Relaxed structures: Pnma Co2Si(101) on I-42d CuBS2(110)

3 cells of Co2Si(101) on 3 of CuBS2(110), with [1-1-1] along [001]; the film is strained by +4.9% and −2.5% in the plane and −0.6% along its normal. The learned potential PET-MAD placed the film on the substrate, for up to three pairs of terminations. DFT then relaxed up to 6 Å on each side of the interface, with the rest of the substrate held and the rest of the film rigid, and the same atoms of each slab alone.

The interface (33 B, 72 Co, 33 Cu, 66 S and 36 Si atoms), relaxed in r2SCAN+rVV10:
240
Lattice="-7.1041 5.5453 0 -2.9409 -11.0907 0 0 0 44.8" pbc="T T F"
S -8.274 -4.948 6.998
S -2.558 -4.948 6.998
S -3.946 0.598 6.998
S -4.238 -7.499 7.623
S -5.626 -1.954 7.623
S -7.014 3.591 7.623
Cu -7.632 -2.986 7.786
Cu -1.916 -2.986 7.786
Cu -3.304 2.559 7.786
B -9.626 -5.634 7.928
B -3.91 -5.634 7.928
B -5.297 -0.088 7.928
S -3.762 -10.306 9.024
Cu -7.392 -5.516 9.025
Cu -1.675 -5.516 9.025
S -5.149 -4.761 9.024
Cu -3.063 0.029 9.025
S -6.537 0.784 9.024
B -3.608 -8.367 9.221
B -4.995 -2.822 9.221
B -6.383 2.723 9.221
S -8.883 -2.219 9.445
S -3.167 -2.219 9.445
S -4.555 3.326 9.445
S -4.63 -7.793 10.796
S -6.018 -2.248 10.796
S -7.405 3.298 10.796
B -6.489 -8.313 10.994
Cu -4.325 -5.571 10.997
B -7.877 -2.768 10.994
B -2.16 -2.768 10.994
Cu -5.713 -0.026 10.997
Cu -7.101 5.52 10.997
S -7.957 -4.705 11.148
S -2.241 -4.705 11.148
S -3.629 0.84 11.148
S -7.267 -7.478 12.556
S -8.654 -1.933 12.556
S -2.938 -1.933 12.556
Cu -3.635 -8.318 12.742
B -7.187 -5.545 12.742
B -1.47 -5.545 12.742
Cu -5.022 -2.773 12.742
B -2.858 0 12.742
Cu -6.41 2.773 12.742
S -5.331 -4.999 12.928
S -6.719 0.547 12.928
S -1.002 0.547 12.928
S -8.189 -4.999 14.315
S -2.473 -4.999 14.315
S -3.861 0.547 14.315
B -4.329 -5.545 14.501
Cu -7.881 -2.773 14.501
Cu -2.164 -2.773 14.501
B -5.716 0 14.501
B 0 0 14.501
Cu -3.552 2.773 14.501
S -4.408 -7.478 14.687
S -5.796 -1.933 14.687
S -7.184 3.612 14.687
S -3.715 -10.251 16.074
S -5.102 -4.706 16.074
S -6.49 0.84 16.074
B -3.635 -8.318 16.26
Cu -7.187 -5.545 16.26
Cu -1.47 -5.545 16.26
B -5.022 -2.773 16.26
Cu -2.858 0 16.26
B -6.41 2.773 16.26
S -8.883 -2.226 16.446
S -3.167 -2.226 16.446
S -4.554 3.319 16.446
S -4.637 -7.771 17.832
S -6.025 -2.226 17.832
S -7.413 3.319 17.832
Cu -4.329 -5.545 18.018
B -7.881 -2.773 18.018
B -2.164 -2.773 18.018
Cu -5.716 0 18.018
Cu 0 0 18.018
B -3.552 2.773 18.018
S -7.96 -4.706 18.204
S -2.244 -4.706 18.204
S -3.632 0.84 18.204
S -7.267 -7.478 19.591
S -8.654 -1.933 19.591
S -2.938 -1.933 19.591
Cu -3.635 -8.318 19.777
B -7.187 -5.545 19.777
B -1.47 -5.545 19.777
Cu -5.022 -2.773 19.777
B -2.858 0 19.777
Cu -6.41 2.773 19.777
S -5.331 -4.999 19.963
S -6.719 0.547 19.963
S -1.002 0.547 19.963
S -2.492 -5.005 21.327
S -3.875 0.567 21.338
S -8.178 -4.985 21.361
B -4.345 -5.582 21.531
Cu -2.104 -2.776 21.456
B -5.729 -0.024 21.527
Cu -6.535 -8.283 21.591
B -10.019 -5.549 21.553
Cu -7.937 -2.755 21.603
S -4.41 -7.513 21.736
S -5.825 -1.953 21.678
S -7.156 3.613 21.762
S -5.105 -4.749 23.092
Cu -2.722 -0.095 23.114
S -6.52 0.841 23.097
S -3.589 -10.244 23.175
B -4.971 -2.842 23.181
B -3.57 -8.294 23.332
Cu -7.222 -5.515 23.37
Cu -1.589 -5.303 23.41
S -3.16 -2.287 23.38
B -6.397 2.772 23.359
S -8.884 -2.039 23.548
S -4.594 3.342 23.567
B -2.064 -3.336 24.442
S -5.901 -2.222 24.735
S -4.734 -7.78 24.8
Cu -5.507 -0.04 24.843
S -7.573 3.086 24.915
B -3.52 2.576 25.01
B -7.799 -2.529 25.098
S -3.437 0.691 25.09
Cu -4.748 -5.619 25.283
S -7.957 -4.502 25.27
Cu -0.941 -0.143 25.307
S -2.597 -4.767 25.435
Co -5.418 -1.63 26.835
Co -4.379 1.993 26.772
Co -5.04 -7.671 26.912
Co -6.62 -5.362 26.887
Co -4.092 -3.937 26.922
Si -6.248 0.5 26.937
Si -5.208 4.055 26.918
Co -8.014 -1.247 26.963
Co -3.012 -0.175 26.969
Co -6.967 2.623 27.047
Co -9.055 -4.911 27.101
Si -7.114 -3.205 27.078
Si -2.913 -8.129 27.503
Si -1.98 -4.342 27.629
Si -0.938 -0.69 27.568
Si -4.663 -5.76 28.145
Si -3.63 -2.063 28.196
Si -2.663 1.645 28.284
Co -6.725 -7.276 28.633
Co -4.803 0.1 28.622
Co -5.726 -3.571 28.678
Co -2.435 -6.261 28.85
Co -3.417 -9.951 28.914
Co -1.437 -2.548 28.882
Co -7.33 0.69 28.884
Si -7.557 -5.129 29.041
Co -8.324 -2.991 28.957
Si -6.568 -1.438 29
Si -5.581 2.252 29
Co -6.322 4.391 28.95
Co -4.458 -7.722 29.402
Co -3.495 -4.053 29.423
Co -2.533 -0.372 29.435
Co -5.649 -5.558 30.25
Co -4.675 -1.856 30.265
Co -3.729 1.837 30.28
Si -2.646 -8.188 30.678
Si -1.642 -4.494 30.657
Si -0.669 -0.797 30.658
Co -7.718 -7.021 30.822
Co -8.973 -4.801 30.8
Co -6.746 -3.335 30.831
Co -7.987 -1.107 30.773
Co -5.784 0.359 30.816
Co -6.997 2.588 30.783
Co -4.372 -9.735 31.092
Co -3.372 -6.039 31.079
Co -2.392 -2.342 31.088
Si -5.545 -7.537 31.411
Si -4.576 -3.843 31.422
Si -3.609 -0.149 31.431
Si -7.212 -5.181 32.188
Si -6.231 -1.485 32.188
Si -5.251 2.212 32.188
Co -8.409 -2.972 32.522
Co -7.429 0.724 32.522
Co -6.449 4.421 32.522
Co -3.799 -7.922 32.829
Co -5.042 -5.695 32.793
Co -2.819 -4.225 32.829
Co -4.062 -1.998 32.793
Co -1.839 -0.528 32.829
Co -3.082 1.699 32.793
Si -3.04 -10.073 32.971
Si -2.059 -6.376 32.971
Si -1.079 -2.679 32.971
Co -7.114 -7.167 33.339
Co -6.134 -3.47 33.339
Co -5.154 0.227 33.339
Co -8.248 -4.959 34.178
Co -7.268 -1.262 34.178
Co -6.287 2.435 34.178
Si -5.237 -7.593 34.587
Si -4.256 -3.896 34.587
Si -3.276 -0.199 34.587
Co -4.5 -9.744 34.706
Co -2.284 -8.272 34.707
Co -3.52 -6.047 34.706
Co -1.304 -4.575 34.707
Co -2.539 -2.35 34.706
Co -0.323 -0.878 34.707
Co -5.983 -5.443 35.005
Co -5.003 -1.746 35.005
Co -4.023 1.951 35.005
Si -8.165 -6.945 35.356
Si -7.184 -3.248 35.356
Si -6.204 0.449 35.356
Si -9.744 -4.606 35.974
Si -8.764 -0.909 35.974
Si -7.783 2.788 35.974
Co -3.885 -7.934 36.493
Co -2.904 -4.237 36.493
Co -1.924 -0.54 36.493
Co -6.375 -7.329 36.658
Co -7.627 -5.107 36.694
Co -5.395 -3.632 36.658
Co -6.647 -1.41 36.694
Co -4.415 0.065 36.658
Co -5.667 2.287 36.694
Si -4.685 -5.779 36.914
Si -3.705 -2.083 36.914
Si -2.725 1.614 36.914
Co -8.69 -2.897 37.099
Co -7.71 0.8 37.099
Co -6.73 4.497 37.099
Co -3.662 -9.956 37.838
Co -2.682 -6.259 37.838
Co -1.701 -2.562 37.838

The strained slab of Pnma Co2Si(101) alone (72 Co and 36 Si atoms), relaxed in r2SCAN+rVV10:
108
Lattice="-7.1041 5.5453 0 -2.9409 -11.0907 0 0 0 25.6" pbc="T T F"
Si -8.113 -6.95 7.244
Si -7.133 -3.253 7.244
Si -6.152 0.443 7.244
Co -5.165 -7.633 7.446
Co -4.182 -3.938 7.447
Co -3.203 -0.241 7.447
Co -6.423 -5.407 7.454
Co -5.441 -1.711 7.454
Co -4.461 1.986 7.454
Co -8.902 -4.776 7.637
Co -7.92 -1.078 7.637
Co -6.939 2.618 7.637
Si -2.958 -8.121 7.943
Si -1.975 -4.423 7.943
Si -0.995 -0.725 7.943
Si -4.609 -5.789 8.728
Si -3.628 -2.093 8.728
Si -2.646 1.604 8.726
Co -6.781 -7.28 9.125
Co -5.801 -3.584 9.125
Co -4.82 0.113 9.125
Co -3.421 -9.984 9.347
Co -2.442 -6.287 9.345
Co -1.461 -2.589 9.345
Co -8.313 -2.958 9.38
Co -7.333 0.739 9.381
Co -6.352 4.436 9.381
Si -7.558 -5.118 9.491
Si -6.578 -1.421 9.491
Si -5.597 2.275 9.491
Co -4.483 -7.768 9.881
Co -3.503 -4.071 9.882
Co -2.522 -0.374 9.881
Co -5.686 -5.556 10.749
Co -4.706 -1.859 10.749
Co -3.724 1.838 10.748
Si -2.635 -8.193 11.11
Si -1.655 -4.496 11.11
Si -0.674 -0.799 11.11
Co -7.757 -7.03 11.286
Co -8.981 -4.8 11.257
Co -6.777 -3.333 11.286
Co -8.001 -1.103 11.256
Co -5.796 0.364 11.286
Co -7.021 2.594 11.257
Co -4.372 -9.743 11.556
Co -3.392 -6.046 11.556
Co -2.412 -2.35 11.556
Si -5.571 -7.544 11.883
Si -4.59 -3.847 11.882
Si -3.61 -0.15 11.882
Si -7.231 -5.183 12.656
Si -6.251 -1.487 12.656
Si -5.27 2.21 12.656
Co -8.428 -2.974 12.99
Co -7.448 0.722 12.99
Co -6.468 4.419 12.99
Co -3.819 -7.923 13.297
Co -5.062 -5.697 13.261
Co -2.838 -4.227 13.297
Co -4.081 -2 13.261
Co -1.858 -0.53 13.297
Co -3.101 1.697 13.261
Si -3.059 -10.075 13.439
Si -2.079 -6.378 13.439
Si -1.099 -2.681 13.439
Co -7.133 -7.169 13.807
Co -6.153 -3.472 13.807
Co -5.173 0.225 13.807
Co -8.267 -4.961 14.646
Co -7.287 -1.264 14.646
Co -6.307 2.433 14.646
Si -5.256 -7.595 15.055
Si -4.276 -3.898 15.055
Si -3.296 -0.201 15.055
Co -4.519 -9.746 15.174
Co -2.303 -8.274 15.175
Co -3.539 -6.049 15.174
Co -1.323 -4.577 15.175
Co -2.559 -2.352 15.174
Co -0.342 -0.88 15.175
Co -6.003 -5.445 15.473
Co -5.022 -1.748 15.473
Co -4.042 1.949 15.473
Si -8.184 -6.947 15.825
Si -7.204 -3.25 15.825
Si -6.223 0.447 15.825
Si -9.763 -4.608 16.442
Si -8.783 -0.911 16.442
Si -7.803 2.786 16.442
Co -3.904 -7.936 16.961
Co -2.924 -4.239 16.961
Co -1.943 -0.542 16.961
Co -6.395 -7.331 17.126
Co -5.414 -3.634 17.126
Co -4.434 0.063 17.126
Co -7.646 -5.109 17.162
Co -6.666 -1.412 17.162
Co -5.686 2.285 17.162
Si -4.704 -5.782 17.382
Si -3.724 -2.085 17.382
Si -2.744 1.612 17.382
Co -8.71 -2.899 17.567
Co -7.729 0.798 17.567
Co -6.749 4.495 17.567
Co -3.681 -9.958 18.306
Co -2.701 -6.261 18.306
Co -1.72 -2.564 18.306
